Relaxed surfaces of N5Ti4Al (P3m1)

Miller indices refer to the conventional cell with roughly a = 3.0 Å, c = 12.3 Å. A slab's termination, or an adsorbate's site, needn't be the most stable one. Unless it was free, the lattice is the bulk crystal's, which may come from another functional.

A (10-13) slab (5 Al, 25 N and 20 Ti atoms), relaxed in r2SCAN with the first 12 atoms held:
50
Lattice="3.0072 0 0 1.5036 14.7095 0 0 0 24.4763" pbc="T T F"
N 1.504 9.224 10.507
Al 3.007 6.325 11.763
Ti 3.007 3.394 11.975
N 1.504 1.99 12.119
N 1.504 5.17 12.063
Ti 3.007 0.522 12.223
N 3.007 13.711 12.295
Ti 1.504 12.203 12.374
Ti 1.504 9.212 12.548
N 3.007 10.725 12.472
N 3.007 7.841 12.713
Al 1.504 4.942 13.97
Al 3.007 9.021 7.393
N 1.504 4.687 7.561
N 1.504 7.888 7.659
Ti 3.007 6.037 7.754
N 1.504 1.744 7.873
Ti 3.007 3.245 7.925
N 3.007 13.537 8.019
Ti 3.007 0.288 8.118
N 3.007 10.673 8.14
Ti 1.504 12.07 8.267
Al 1.504 7.708 9.559
Ti 1.504 4.849 9.727
N 3.007 3.376 9.92
N 3.007 6.551 9.876
Ti 1.504 1.9 10.046
N 3.007 0.391 10.091
Ti 3.007 13.576 10.186
Ti 3.007 10.594 10.307
N 1.504 12.103 10.274
Ti 1.504 2.042 14.228
N 3.007 0.621 14.316
N 3.007 3.784 14.265
Ti 3.007 13.876 14.41
N 1.504 12.342 14.503
Ti 3.007 10.812 14.581
Ti 3.007 7.876 14.737
N 1.504 9.35 14.682
N 1.504 6.468 14.923
Ti 3.007 0.639 16.329
Al 3.007 3.492 16.326
N 1.504 2.311 16.379
Ti 1.504 12.453 16.488
N 3.007 13.951 16.594
Ti 1.504 9.481 16.675
N 3.007 10.971 16.742
Ti 1.504 6.372 16.844
N 3.007 8.009 16.877
N 3.007 5.154 17.077

A (10-14) slab (6 Al, 30 N and 24 Ti atoms), relaxed in r2SCAN with the first 23 atoms held:
60
Lattice="3.0072 0 0 0 16.2433 0 0 0 26.5006" pbc="T T F"
N 1.504 0.55 11.11
Ti 0 1.96 11.158
Al 0 4.893 11.346
N 1.504 3.708 11.487
N 0 6.266 12.494
Ti 1.504 7.646 12.516
N 0 9.156 12.646
Ti 1.504 10.634 12.75
N 0 12.138 12.877
Ti 1.504 13.654 13.012
N 0 15.123 13.108
Ti 1.504 0.29 13.156
Al 1.504 3.223 13.345
N 0 2.037 13.485
N 1.504 4.595 14.492
Ti 0 5.976 14.514
N 1.504 7.486 14.645
Ti 0 8.963 14.748
N 1.504 10.468 14.875
Ti 0 11.984 15.01
N 1.504 13.453 15.107
Ti 0 14.863 15.154
Al 0 1.553 15.343
N 1.504 7.213 7.535
Al 0 8.146 7.573
N 0 9.79 8.351
N 0 12.586 8.645
Ti 1.504 11.077 8.686
Ti 1.504 14.008 8.922
N 0 15.47 8.871
N 0 2.198 8.992
Ti 1.504 0.727 9.121
Al 1.504 6.431 9.189
Ti 1.504 3.517 9.35
N 0 5.246 9.505
N 1.504 7.884 10.453
Ti 0 9.267 10.491
N 1.504 10.813 10.644
Ti 0 12.297 10.804
N 1.504 13.821 10.879
Ti 0 15.327 11.054
N 1.504 0.369 15.465
N 0 2.933 16.489
Ti 1.504 4.343 16.489
N 0 5.809 16.645
Ti 1.504 7.273 16.719
N 0 8.789 16.858
Ti 1.504 10.332 16.945
N 0 11.804 17.116
Ti 1.504 13.29 17.215
N 0 14.892 17.333
Al 1.504 16.069 17.445
N 1.504 1.345 18.443
Ti 0 2.576 18.383
N 1.504 4.182 18.636
Ti 0 5.662 18.633
Ti 0 8.573 18.824
N 1.504 7.108 18.902
N 1.504 10.065 19.134
Ti 0 11.398 19.064

A (10-12) slab (5 Al, 25 N and 20 Ti atoms), relaxed in r2SCAN with the first 20 atoms held:
50
Lattice="3.0072 0 0 0 13.5077 0 0 0 26.7166" pbc="T T F"
Ti 1.504 0.284 11.111
N 0 12.349 11.449
Al 0 7.892 11.468
Ti 1.504 10.868 11.771
N 1.504 6.802 11.953
Ti 0 5.035 12.156
N 0 9.543 12.158
N 1.504 3.674 12.528
Ti 0 2.242 12.87
N 1.504 0.754 13.189
Ti 0 12.787 13.514
Al 1.504 6.888 13.871
N 1.504 11.345 13.852
Ti 0 9.864 14.174
N 0 5.797 14.356
Ti 1.504 4.031 14.559
N 1.504 8.539 14.561
N 0 2.67 14.931
Ti 1.504 1.238 15.273
N 0 13.258 15.592
Ti 0 6.945 7.632
N 1.504 5.606 7.652
Ti 0 4.23 8.214
N 1.504 2.733 8.384
Ti 0 1.338 8.842
Al 1.504 8.916 8.842
N 1.504 13.386 8.994
Ti 0 11.959 9.487
N 0 7.75 9.585
N 1.504 10.587 9.62
Ti 1.504 6.113 9.761
N 0 4.668 10.159
Ti 1.504 3.239 10.515
N 0 1.76 10.769
Ti 1.504 11.778 15.914
Al 0 5.794 16.321
N 0 10.327 16.261
Ti 1.504 8.85 16.54
N 1.504 4.71 16.668
N 0 7.497 16.972
Ti 0 3.056 17.315
N 1.504 1.642 17.382
Ti 0 0.151 17.55
N 1.504 12.25 18.031
Ti 0 10.783 18.196
N 1.504 9.385 18.618
Ti 0 7.769 18.89
N 0 3.877 18.986
Al 1.504 4.872 18.999
N 1.504 6.662 19.37
